Relaxed point defects in YHf2N3 (P-3m1)

Each is one defect in a periodic cell, named by the atoms that it adds and removes. Nearby atoms may have rearranged, and its site needn't be the most stable one. Unless it was free, the lattice is the bulk crystal's, which may come from another functional.

Zr in place of one Hf atom (Hf17N27Y9Zr), relaxed in r2SCAN:
54
Lattice="9.7859 0 0 -4.8929 8.4748 0 4.8929 2.8249 8.0901" pbc="T T T"
Y 1.628 2.823 0.012
Y 8.158 2.823 0.012
Y 4.893 8.478 0.012
N 1.663 0.923 1.497
N 4.893 0.942 1.523
N 8.123 0.923 1.497
N 0 3.803 1.497
N 3.265 3.768 1.521
N 6.521 3.768 1.521
N -1.631 6.592 1.523
N 1.631 6.592 1.523
N 4.893 6.588 1.521
Hf 3.252 1.88 2.735
Hf 6.533 1.88 2.735
Hf 1.623 4.702 2.735
Hf 4.893 4.708 2.737
Hf 8.163 4.702 2.735
Hf 0 7.533 2.736
Hf 3.264 7.543 2.735
Hf 6.522 7.543 2.735
Zr 9.786 1.883 2.754
N 4.893 2.826 4.045
N 3.263 5.649 4.045
N 6.523 5.649 4.045
N 0 5.655 4.046
N -1.627 8.472 4.046
N 1.627 8.472 4.046
N 1.666 2.845 4.061
N 8.12 2.845 4.061
N 4.893 8.435 4.061
Hf 9.786 3.76 5.34
Hf 3.268 9.42 5.34
Hf 6.518 9.42 5.34
Hf 3.257 3.764 5.359
Hf 6.529 3.764 5.359
Hf 1.631 6.591 5.355
Hf 4.893 6.597 5.359
Hf 8.154 6.591 5.355
Hf 0 9.417 5.355
N 4.893 4.708 6.569
N 8.153 4.71 6.572
N 11.419 4.71 6.572
N 3.261 7.531 6.572
N 6.525 7.531 6.572
N 9.786 7.533 6.571
N 1.628 10.359 6.572
N 4.893 10.358 6.569
N 8.158 10.359 6.572
Y 8.157 2.823 8.083
Y 11.414 2.823 8.083
Y 9.786 5.65 8.088
Y 1.631 8.475 8.088
Y 4.893 8.478 8.083
Y 8.155 8.475 8.088

Zr in place of one N atom (Hf18N26Y9Zr), relaxed in r2SCAN:
54
Lattice="9.7859 0 0 -4.8929 8.4748 0 4.8929 2.8249 8.0901" pbc="T T T"
Y 3.263 0.003 -0.001
Y 6.533 0.003 -0.001
Y 1.634 2.824 -0.001
Y 3.269 5.656 -0.001
Y 4.898 8.477 0.073
N 4.898 0.947 1.482
N 1.677 0.968 1.495
N 8.119 0.968 1.495
N 0.004 3.792 1.483
N 3.269 3.768 1.482
N 6.526 3.768 1.482
N 4.898 6.547 1.495
N -1.607 6.583 1.483
N 1.616 6.583 1.483
Hf 3.273 1.89 2.702
Hf 6.522 1.89 2.702
Hf 1.643 4.706 2.707
Hf 4.897 4.703 2.702
Hf 8.152 4.706 2.707
Hf 0.005 7.545 2.707
Hf 9.79 1.868 2.754
Hf 3.282 7.545 2.754
Hf 6.513 7.545 2.754
N 4.898 2.828 3.995
N 1.686 2.928 3.998
N 8.109 2.927 3.998
N 3.205 5.559 3.998
N 6.589 5.559 3.998
N 0.004 5.652 4.02
N -1.514 8.471 3.998
N 1.524 8.471 3.998
Zr 4.899 8.478 4.864
Hf 9.79 3.708 5.35
Hf 4.896 6.178 5.318
Hf 1.687 6.624 5.35
Hf 8.107 6.624 5.35
Hf 2.906 9.626 5.318
Hf 6.89 9.628 5.318
Hf 3.263 3.771 5.359
Hf 6.533 3.772 5.359
Hf 0.005 9.415 5.359
N 8.172 4.718 6.544
N 11.409 4.718 6.544
N 9.79 7.522 6.544
N 3.235 7.518 6.566
N 6.559 7.518 6.566
N 4.898 10.396 6.566
N 4.898 4.595 6.671
N 1.536 10.419 6.671
N 8.26 10.419 6.672
Y 4.898 8.477 8.013
Y 3.268 5.648 8.089
Y 9.79 5.652 8.056
Y 1.633 8.48 8.089
